Relaxed structures from a DFT study of adsorbed atomic O on the (111) surface of Pt (Fm-3m); unreconstructed, with the B step (close-packed, with a triangular microfacet), on the vicinal (332) surface with terraces 12.8 Å wide, one O per 8.3 Å of step

They can include metastable forms, forms that only their symmetry keeps from distorting, and reference structures, such as a clean host or a free molecule. Many lattices were held, and may come from another functional.

A slab (1 O and 81 Pt atoms), relaxed in PBEsol with the first 39 atoms held:
82
Lattice="8.3082 0 0 0 12.9896 0 0 0 24.9" pbc="T T F"
Pt 1.385 8.266 5.522
Pt 4.154 8.266 5.522
Pt 6.923 8.266 5.522
Pt 0 10.628 5.94
Pt 2.769 10.628 5.94
Pt 5.539 10.628 5.94
Pt 1.385 0 6.357
Pt 4.154 0 6.357
Pt 6.923 0 6.357
Pt 0 2.362 6.775
Pt 2.769 2.362 6.775
Pt 5.539 2.362 6.775
Pt 1.385 4.723 7.192
Pt 4.154 4.723 7.192
Pt 6.923 4.723 7.192
Pt 0 7.085 7.61
Pt 2.769 7.085 7.61
Pt 5.539 7.085 7.61
Pt 1.385 9.447 8.027
Pt 4.154 9.447 8.027
Pt 6.923 9.447 8.027
Pt 0 11.809 8.445
Pt 2.769 11.809 8.445
Pt 5.539 11.809 8.445
Pt 1.385 1.181 8.862
Pt 4.154 1.181 8.862
Pt 6.923 1.181 8.862
Pt 0 3.543 9.28
Pt 2.769 3.543 9.28
Pt 5.539 3.543 9.28
Pt 1.385 5.904 9.697
Pt 4.154 5.904 9.697
Pt 6.923 5.904 9.697
Pt 0 8.266 10.115
Pt 2.769 8.266 10.115
Pt 5.539 8.266 10.115
Pt 1.385 10.628 10.533
Pt 4.154 10.628 10.533
Pt 6.923 10.628 10.533
Pt 2.774 0.014 10.923
Pt 5.539 0.008 10.919
Pt 8.304 0.014 10.923
Pt 4.149 2.406 11.342
Pt 6.929 2.406 11.342
Pt 1.385 2.401 11.354
Pt 0 4.807 11.773
Pt 2.769 4.807 11.773
Pt 5.539 4.805 11.779
Pt 1.385 7.116 12.238
Pt 4.151 7.112 12.249
Pt 6.926 7.112 12.249
Pt 2.772 9.463 12.623
Pt 5.539 9.451 12.594
Pt 8.305 9.463 12.623
Pt 1.385 11.808 12.989
Pt 4.151 11.799 13.005
Pt 6.927 11.799 13.005
Pt 0.012 1.169 13.4
Pt 2.758 1.169 13.4
Pt 5.539 1.186 13.356
Pt 1.385 3.594 13.757
Pt 4.15 3.583 13.756
Pt 6.928 3.583 13.756
Pt 2.772 6.053 14.439
Pt 5.539 6.058 14.445
Pt 8.305 6.053 14.439
Pt 1.385 8.34 14.748
Pt 4.163 8.357 14.767
Pt 6.915 8.357 14.767
Pt 5.539 10.65 15.131
Pt 2.819 10.62 15.213
Pt 8.258 10.62 15.213
Pt 4.185 12.98 15.5
Pt 6.893 12.98 15.5
Pt 1.385 12.981 15.603
Pt 2.773 2.254 15.898
Pt 5.539 2.257 15.891
Pt 8.305 2.254 15.898
Pt 1.385 4.529 16.191
Pt 4.155 4.525 16.193
Pt 6.923 4.525 16.193
O 1.385 11.184 16.545

A slab (1 O and 81 Pt atoms), relaxed in PBEsol with the first 39 atoms held:
82
Lattice="8.3082 0 0 0 12.9896 0 0 0 24.9" pbc="T T F"
Pt 1.385 8.266 5.522
Pt 4.154 8.266 5.522
Pt 6.923 8.266 5.522
Pt 0 10.628 5.94
Pt 2.769 10.628 5.94
Pt 5.539 10.628 5.94
Pt 1.385 0 6.357
Pt 4.154 0 6.357
Pt 6.923 0 6.357
Pt 0 2.362 6.775
Pt 2.769 2.362 6.775
Pt 5.539 2.362 6.775
Pt 1.385 4.723 7.192
Pt 4.154 4.723 7.192
Pt 6.923 4.723 7.192
Pt 0 7.085 7.61
Pt 2.769 7.085 7.61
Pt 5.539 7.085 7.61
Pt 1.385 9.447 8.027
Pt 4.154 9.447 8.027
Pt 6.923 9.447 8.027
Pt 0 11.809 8.445
Pt 2.769 11.809 8.445
Pt 5.539 11.809 8.445
Pt 1.385 1.181 8.862
Pt 4.154 1.181 8.862
Pt 6.923 1.181 8.862
Pt 0 3.543 9.28
Pt 2.769 3.543 9.28
Pt 5.539 3.543 9.28
Pt 1.385 5.904 9.697
Pt 4.154 5.904 9.697
Pt 6.923 5.904 9.697
Pt 0 8.266 10.115
Pt 2.769 8.266 10.115
Pt 5.539 8.266 10.115
Pt 1.385 10.628 10.533
Pt 4.154 10.628 10.533
Pt 6.923 10.628 10.533
Pt 0 0.019 10.918
Pt 2.77 0.023 10.921
Pt 5.539 0.023 10.921
Pt 1.391 2.41 11.348
Pt 6.917 2.41 11.348
Pt 4.154 2.395 11.361
Pt 0 4.805 11.776
Pt 2.771 4.802 11.779
Pt 5.537 4.802 11.779
Pt 1.378 7.115 12.248
Pt 4.154 7.107 12.249
Pt 6.93 7.115 12.248
Pt 2.769 9.451 12.597
Pt 5.539 9.451 12.597
Pt 0 9.471 12.66
Pt 1.383 11.816 12.981
Pt 4.154 11.819 12.973
Pt 6.926 11.816 12.981
Pt 0 1.179 13.381
Pt 2.752 1.16 13.428
Pt 5.556 1.16 13.428
Pt 1.386 3.583 13.761
Pt 4.154 3.567 13.763
Pt 6.922 3.583 13.761
Pt 2.768 6.049 14.435
Pt 5.54 6.049 14.435
Pt 0 6.05 14.447
Pt 1.403 8.338 14.78
Pt 4.154 8.342 14.77
Pt 6.906 8.338 14.78
Pt 2.798 10.631 15.094
Pt 5.51 10.631 15.094
Pt 0 10.579 15.151
Pt 4.154 12.948 15.526
Pt 1.461 12.982 15.555
Pt 6.847 12.982 15.555
Pt 0 2.278 15.882
Pt 2.781 2.267 15.927
Pt 5.527 2.267 15.927
Pt 1.392 4.535 16.196
Pt 4.154 4.534 16.193
Pt 6.917 4.535 16.196
O 0 12.004 16.582

A slab (1 O and 81 Pt atoms), relaxed in PBEsol with the first 39 atoms held:
82
Lattice="8.3082 0 0 0 12.9896 0 0 0 24.9" pbc="T T F"
Pt 1.385 8.266 5.522
Pt 4.154 8.266 5.522
Pt 6.923 8.266 5.522
Pt 0 10.628 5.94
Pt 2.769 10.628 5.94
Pt 5.539 10.628 5.94
Pt 1.385 0 6.357
Pt 4.154 0 6.357
Pt 6.923 0 6.357
Pt 0 2.362 6.775
Pt 2.769 2.362 6.775
Pt 5.539 2.362 6.775
Pt 1.385 4.723 7.192
Pt 4.154 4.723 7.192
Pt 6.923 4.723 7.192
Pt 0 7.085 7.61
Pt 2.769 7.085 7.61
Pt 5.539 7.085 7.61
Pt 1.385 9.447 8.027
Pt 4.154 9.447 8.027
Pt 6.923 9.447 8.027
Pt 0 11.809 8.445
Pt 2.769 11.809 8.445
Pt 5.539 11.809 8.445
Pt 1.385 1.181 8.862
Pt 4.154 1.181 8.862
Pt 6.923 1.181 8.862
Pt 0 3.543 9.28
Pt 2.769 3.543 9.28
Pt 5.539 3.543 9.28
Pt 1.385 5.904 9.697
Pt 4.154 5.904 9.697
Pt 6.923 5.904 9.697
Pt 0 8.266 10.115
Pt 2.769 8.266 10.115
Pt 5.539 8.266 10.115
Pt 1.385 10.628 10.533
Pt 4.154 10.628 10.533
Pt 6.923 10.628 10.533
Pt 0 0.019 10.915
Pt 2.77 0.017 10.916
Pt 5.538 0.017 10.916
Pt 1.381 2.419 11.342
Pt 4.154 2.417 11.341
Pt 6.927 2.419 11.342
Pt 0 4.831 11.805
Pt 2.768 4.814 11.778
Pt 5.541 4.814 11.778
Pt 1.383 7.121 12.261
Pt 4.154 7.115 12.256
Pt 6.925 7.121 12.261
Pt 2.761 9.444 12.64
Pt 5.547 9.444 12.64
Pt 0 9.456 12.605
Pt 1.389 11.816 12.974
Pt 4.154 11.808 12.972
Pt 6.919 11.816 12.974
Pt 0 1.179 13.375
Pt 2.769 1.185 13.371
Pt 5.539 1.185 13.371
Pt 1.393 3.567 13.764
Pt 4.154 3.58 13.761
Pt 6.915 3.567 13.764
Pt 2.784 6.034 14.438
Pt 5.524 6.034 14.438
Pt 0 5.96 14.466
Pt 1.478 8.423 14.805
Pt 4.154 8.38 14.79
Pt 6.831 8.423 14.805
Pt 0 10.703 15.099
Pt 2.786 10.699 15.145
Pt 5.522 10.699 15.145
Pt 1.387 12.961 15.508
Pt 4.154 12.963 15.498
Pt 6.921 12.961 15.508
O 0 7.51 15.819
Pt 0 2.23 15.897
Pt 2.777 2.214 15.908
Pt 5.531 2.214 15.908
Pt 1.421 4.472 16.214
Pt 4.154 4.499 16.205
Pt 6.887 4.472 16.214

A slab (1 O and 81 Pt atoms), relaxed in PBEsol with the first 39 atoms held:
82
Lattice="8.3082 0 0 0 12.9896 0 0 0 24.9" pbc="T T F"
Pt 1.385 8.266 5.522
Pt 4.154 8.266 5.522
Pt 6.923 8.266 5.522
Pt 0 10.628 5.94
Pt 2.769 10.628 5.94
Pt 5.539 10.628 5.94
Pt 1.385 0 6.357
Pt 4.154 0 6.357
Pt 6.923 0 6.357
Pt 0 2.362 6.775
Pt 2.769 2.362 6.775
Pt 5.539 2.362 6.775
Pt 1.385 4.723 7.192
Pt 4.154 4.723 7.192
Pt 6.923 4.723 7.192
Pt 0 7.085 7.61
Pt 2.769 7.085 7.61
Pt 5.539 7.085 7.61
Pt 1.385 9.447 8.027
Pt 4.154 9.447 8.027
Pt 6.923 9.447 8.027
Pt 0 11.809 8.445
Pt 2.769 11.809 8.445
Pt 5.539 11.809 8.445
Pt 1.385 1.181 8.862
Pt 4.154 1.181 8.862
Pt 6.923 1.181 8.862
Pt 0 3.543 9.28
Pt 2.769 3.543 9.28
Pt 5.539 3.543 9.28
Pt 1.385 5.904 9.697
Pt 4.154 5.904 9.697
Pt 6.923 5.904 9.697
Pt 0 8.266 10.115
Pt 2.769 8.266 10.115
Pt 5.539 8.266 10.115
Pt 1.385 10.628 10.533
Pt 4.154 10.628 10.533
Pt 6.923 10.628 10.533
Pt 0 0.03 10.929
Pt 2.769 0.03 10.929
Pt 5.539 0.019 10.915
Pt 1.385 2.406 11.357
Pt 4.148 2.41 11.353
Pt 6.929 2.41 11.353
Pt 2.772 4.807 11.771
Pt 5.539 4.803 11.774
Pt 8.306 4.807 11.771
Pt 1.385 7.109 12.255
Pt 4.149 7.11 12.251
Pt 6.928 7.11 12.251
Pt 0.002 9.458 12.599
Pt 2.768 9.458 12.599
Pt 5.539 9.454 12.598
Pt 1.385 11.829 12.975
Pt 4.15 11.823 12.978
Pt 6.928 11.823 12.978
Pt 2.771 1.204 13.438
Pt 5.539 1.176 13.371
Pt 8.306 1.204 13.438
Pt 1.385 3.593 13.758
Pt 4.152 3.572 13.766
Pt 6.925 3.572 13.766
Pt 5.539 6.057 14.406
Pt 0.01 6.053 14.452
Pt 2.759 6.053 14.452
Pt 1.385 8.37 14.765
Pt 4.155 8.362 14.762
Pt 6.923 8.362 14.762
Pt 2.775 10.642 15.112
Pt 5.539 10.646 15.103
Pt 8.303 10.642 15.112
Pt 1.385 12.908 15.506
Pt 4.16 12.924 15.509
Pt 6.917 12.924 15.509
Pt 5.539 2.217 15.89
Pt 2.823 2.17 16.035
Pt 8.255 2.17 16.035
Pt 4.18 4.529 16.169
Pt 6.898 4.529 16.169
Pt 1.385 4.573 16.187
O 1.385 2.884 17.296

A slab (1 O and 81 Pt atoms), relaxed in PBEsol with the first 39 atoms held:
82
Lattice="8.3082 0 0 0 12.9896 0 0 0 24.9" pbc="T T F"
Pt 1.385 8.266 5.522
Pt 4.154 8.266 5.522
Pt 6.923 8.266 5.522
Pt 0 10.628 5.94
Pt 2.769 10.628 5.94
Pt 5.539 10.628 5.94
Pt 1.385 0 6.357
Pt 4.154 0 6.357
Pt 6.923 0 6.357
Pt 0 2.362 6.775
Pt 2.769 2.362 6.775
Pt 5.539 2.362 6.775
Pt 1.385 4.723 7.192
Pt 4.154 4.723 7.192
Pt 6.923 4.723 7.192
Pt 0 7.085 7.61
Pt 2.769 7.085 7.61
Pt 5.539 7.085 7.61
Pt 1.385 9.447 8.027
Pt 4.154 9.447 8.027
Pt 6.923 9.447 8.027
Pt 0 11.809 8.445
Pt 2.769 11.809 8.445
Pt 5.539 11.809 8.445
Pt 1.385 1.181 8.862
Pt 4.154 1.181 8.862
Pt 6.923 1.181 8.862
Pt 0 3.543 9.28
Pt 2.769 3.543 9.28
Pt 5.539 3.543 9.28
Pt 1.385 5.904 9.697
Pt 4.154 5.904 9.697
Pt 6.923 5.904 9.697
Pt 0 8.266 10.115
Pt 2.769 8.266 10.115
Pt 5.539 8.266 10.115
Pt 1.385 10.628 10.533
Pt 4.154 10.628 10.533
Pt 6.923 10.628 10.533
Pt 0 0.033 10.934
Pt 2.769 0.021 10.919
Pt 5.54 0.021 10.919
Pt 4.154 2.414 11.34
Pt 1.38 2.415 11.351
Pt 6.928 2.415 11.351
Pt 0 4.807 11.776
Pt 2.77 4.804 11.776
Pt 5.538 4.804 11.776
Pt 1.393 7.108 12.254
Pt 4.154 7.1 12.259
Pt 6.915 7.108 12.254
Pt 0 9.452 12.598
Pt 2.77 9.452 12.599
Pt 5.538 9.452 12.599
Pt 1.379 11.825 12.979
Pt 4.154 11.813 12.974
Pt 6.929 11.825 12.979
Pt 0 1.217 13.444
Pt 2.764 1.188 13.373
Pt 5.544 1.188 13.373
Pt 1.388 3.609 13.783
Pt 4.154 3.581 13.761
Pt 6.92 3.609 13.783
Pt 0 6.043 14.42
Pt 2.755 6.032 14.474
Pt 5.553 6.032 14.474
Pt 1.383 8.359 14.763
Pt 4.154 8.351 14.754
Pt 6.925 8.359 14.763
Pt 0 10.643 15.113
Pt 2.764 10.648 15.106
Pt 5.544 10.648 15.106
Pt 1.397 12.929 15.514
Pt 4.154 12.93 15.498
Pt 6.911 12.929 15.514
Pt 0 2.179 15.935
Pt 2.797 2.219 15.877
Pt 5.512 2.219 15.877
Pt 4.154 4.529 16.205
Pt 1.458 4.577 16.266
Pt 6.85 4.577 16.266
O 0 3.678 17.342

A slab (1 O and 81 Pt atoms), relaxed in PBEsol with the first 39 atoms held:
82
Lattice="8.3082 0 0 0 12.9896 0 0 0 24.9" pbc="T T F"
Pt 1.385 8.266 5.522
Pt 4.154 8.266 5.522
Pt 6.923 8.266 5.522
Pt 0 10.628 5.94
Pt 2.769 10.628 5.94
Pt 5.539 10.628 5.94
Pt 1.385 0 6.357
Pt 4.154 0 6.357
Pt 6.923 0 6.357
Pt 0 2.362 6.775
Pt 2.769 2.362 6.775
Pt 5.539 2.362 6.775
Pt 1.385 4.723 7.192
Pt 4.154 4.723 7.192
Pt 6.923 4.723 7.192
Pt 0 7.085 7.61
Pt 2.769 7.085 7.61
Pt 5.539 7.085 7.61
Pt 1.385 9.447 8.027
Pt 4.154 9.447 8.027
Pt 6.923 9.447 8.027
Pt 0 11.809 8.445
Pt 2.769 11.809 8.445
Pt 5.539 11.809 8.445
Pt 1.385 1.181 8.862
Pt 4.154 1.181 8.862
Pt 6.923 1.181 8.862
Pt 0 3.543 9.28
Pt 2.769 3.543 9.28
Pt 5.539 3.543 9.28
Pt 1.385 5.904 9.697
Pt 4.154 5.904 9.697
Pt 6.923 5.904 9.697
Pt 0 8.266 10.115
Pt 2.769 8.266 10.115
Pt 5.539 8.266 10.115
Pt 1.385 10.628 10.533
Pt 4.154 10.628 10.533
Pt 6.923 10.628 10.533
Pt 0 0.025 10.921
Pt 2.768 0.023 10.917
Pt 5.54 0.023 10.917
Pt 1.384 2.421 11.349
Pt 4.154 2.416 11.341
Pt 6.924 2.421 11.349
Pt 0 4.813 11.805
Pt 2.763 4.809 11.78
Pt 5.545 4.809 11.78
Pt 1.384 7.122 12.25
Pt 4.154 7.116 12.243
Pt 6.924 7.122 12.25
Pt 0 9.466 12.6
Pt 2.773 9.469 12.592
Pt 5.535 9.469 12.592
Pt 1.383 11.824 12.98
Pt 4.154 11.821 12.975
Pt 6.925 11.824 12.98
Pt 0 1.199 13.379
Pt 2.773 1.194 13.376
Pt 5.535 1.194 13.376
Pt 1.383 3.606 13.798
Pt 4.154 3.605 13.753
Pt 6.926 3.606 13.798
Pt 2.779 6.057 14.435
Pt 5.53 6.057 14.435
Pt 0 6.136 14.456
Pt 1.41 8.4 14.75
Pt 6.898 8.4 14.75
Pt 4.154 8.38 14.753
Pt 0 10.667 15.122
Pt 2.76 10.663 15.123
Pt 5.548 10.663 15.123
Pt 4.154 12.924 15.486
Pt 1.393 12.953 15.501
Pt 6.916 12.953 15.501
Pt 0 2.236 15.888
Pt 2.766 2.221 15.885
Pt 5.542 2.221 15.885
Pt 4.154 4.471 16.211
Pt 1.528 4.478 16.317
Pt 6.781 4.478 16.317
O 0 5.75 16.496

A slab (1 O and 81 Pt atoms), relaxed in PBEsol with the first 39 atoms held:
82
Lattice="8.3082 0 0 0 12.9896 0 0 0 24.9" pbc="T T F"
Pt 1.385 8.266 5.522
Pt 4.154 8.266 5.522
Pt 6.923 8.266 5.522
Pt 0 10.628 5.94
Pt 2.769 10.628 5.94
Pt 5.539 10.628 5.94
Pt 1.385 0 6.357
Pt 4.154 0 6.357
Pt 6.923 0 6.357
Pt 0 2.362 6.775
Pt 2.769 2.362 6.775
Pt 5.539 2.362 6.775
Pt 1.385 4.723 7.192
Pt 4.154 4.723 7.192
Pt 6.923 4.723 7.192
Pt 0 7.085 7.61
Pt 2.769 7.085 7.61
Pt 5.539 7.085 7.61
Pt 1.385 9.447 8.027
Pt 4.154 9.447 8.027
Pt 6.923 9.447 8.027
Pt 0 11.809 8.445
Pt 2.769 11.809 8.445
Pt 5.539 11.809 8.445
Pt 1.385 1.181 8.862
Pt 4.154 1.181 8.862
Pt 6.923 1.181 8.862
Pt 0 3.543 9.28
Pt 2.769 3.543 9.28
Pt 5.539 3.543 9.28
Pt 1.385 5.904 9.697
Pt 4.154 5.904 9.697
Pt 6.923 5.904 9.697
Pt 0 8.266 10.115
Pt 2.769 8.266 10.115
Pt 5.539 8.266 10.115
Pt 1.385 10.628 10.533
Pt 4.154 10.628 10.533
Pt 6.923 10.628 10.533
Pt 0 0.025 10.919
Pt 2.769 0.027 10.918
Pt 5.539 0.025 10.919
Pt 1.381 2.424 11.345
Pt 4.158 2.424 11.345
Pt 6.923 2.421 11.344
Pt 0.005 4.805 11.785
Pt 2.769 4.791 11.784
Pt 5.534 4.805 11.785
Pt 1.382 7.109 12.244
Pt 4.156 7.109 12.244
Pt 6.923 7.103 12.266
Pt 2.769 9.454 12.599
Pt 5.54 9.456 12.6
Pt 8.307 9.456 12.6
Pt 1.388 11.822 12.974
Pt 4.151 11.822 12.974
Pt 6.923 11.824 12.976
Pt 0.004 1.202 13.374
Pt 2.769 1.21 13.357
Pt 5.534 1.202 13.374
Pt 1.373 3.623 13.819
Pt 4.166 3.623 13.819
Pt 6.923 3.599 13.768
Pt 2.769 6.037 14.395
Pt 0.006 6.042 14.466
Pt 5.533 6.042 14.466
Pt 1.384 8.365 14.758
Pt 4.155 8.365 14.758
Pt 6.923 8.364 14.76
Pt 0.001 10.666 15.11
Pt 2.769 10.658 15.106
Pt 5.538 10.666 15.11
Pt 1.382 12.958 15.492
Pt 4.157 12.958 15.492
Pt 6.923 12.967 15.488
Pt 2.769 2.227 15.855
Pt 0.005 2.251 15.888
Pt 5.534 2.251 15.888
Pt 6.923 4.52 16.224
Pt 1.332 4.567 16.336
Pt 4.207 4.567 16.336
O 2.769 4.964 17.543

A slab (1 O and 81 Pt atoms), relaxed in PBEsol with the first 39 atoms held:
82
Lattice="8.3082 0 0 0 12.9896 0 0 0 24.9" pbc="T T F"
Pt 1.385 8.266 5.522
Pt 4.154 8.266 5.522
Pt 6.923 8.266 5.522
Pt 0 10.628 5.94
Pt 2.769 10.628 5.94
Pt 5.539 10.628 5.94
Pt 1.385 0 6.357
Pt 4.154 0 6.357
Pt 6.923 0 6.357
Pt 0 2.362 6.775
Pt 2.769 2.362 6.775
Pt 5.539 2.362 6.775
Pt 1.385 4.723 7.192
Pt 4.154 4.723 7.192
Pt 6.923 4.723 7.192
Pt 0 7.085 7.61
Pt 2.769 7.085 7.61
Pt 5.539 7.085 7.61
Pt 1.385 9.447 8.027
Pt 4.154 9.447 8.027
Pt 6.923 9.447 8.027
Pt 0 11.809 8.445
Pt 2.769 11.809 8.445
Pt 5.539 11.809 8.445
Pt 1.385 1.181 8.862
Pt 4.154 1.181 8.862
Pt 6.923 1.181 8.862
Pt 0 3.543 9.28
Pt 2.769 3.543 9.28
Pt 5.539 3.543 9.28
Pt 1.385 5.904 9.697
Pt 4.154 5.904 9.697
Pt 6.923 5.904 9.697
Pt 0 8.266 10.115
Pt 2.769 8.266 10.115
Pt 5.539 8.266 10.115
Pt 1.385 10.628 10.533
Pt 4.154 10.628 10.533
Pt 6.923 10.628 10.533
Pt 2.777 0.015 10.92
Pt 5.539 0 10.933
Pt 8.301 0.015 10.92
Pt 1.385 2.415 11.343
Pt 4.155 2.413 11.343
Pt 6.922 2.413 11.343
Pt 0.006 4.82 11.776
Pt 2.764 4.82 11.776
Pt 5.539 4.813 11.773
Pt 4.152 7.12 12.247
Pt 6.926 7.12 12.247
Pt 1.385 7.141 12.309
Pt 0.001 9.47 12.603
Pt 2.768 9.47 12.603
Pt 5.539 9.471 12.595
Pt 1.385 11.821 12.984
Pt 4.138 11.804 13.034
Pt 6.939 11.804 13.034
Pt 2.773 1.194 13.374
Pt 5.539 1.185 13.372
Pt 8.304 1.194 13.374
Pt 1.385 3.596 13.763
Pt 4.153 3.6 13.759
Pt 6.925 3.6 13.759
Pt 5.539 6.045 14.44
Pt 2.783 6.042 14.455
Pt 8.295 6.042 14.455
Pt 4.183 8.361 14.74
Pt 6.894 8.361 14.74
Pt 1.385 8.303 14.791
Pt 2.839 10.709 15.176
Pt 5.539 10.672 15.153
Pt 8.238 10.709 15.176
Pt 1.385 0.026 15.485
Pt 4.167 0.012 15.531
Pt 6.91 0.012 15.531
Pt 2.773 2.27 15.899
Pt 5.539 2.269 15.892
Pt 8.304 2.27 15.899
Pt 1.385 4.534 16.209
Pt 4.157 4.535 16.21
Pt 6.921 4.535 16.21
O 1.385 9.736 16.214
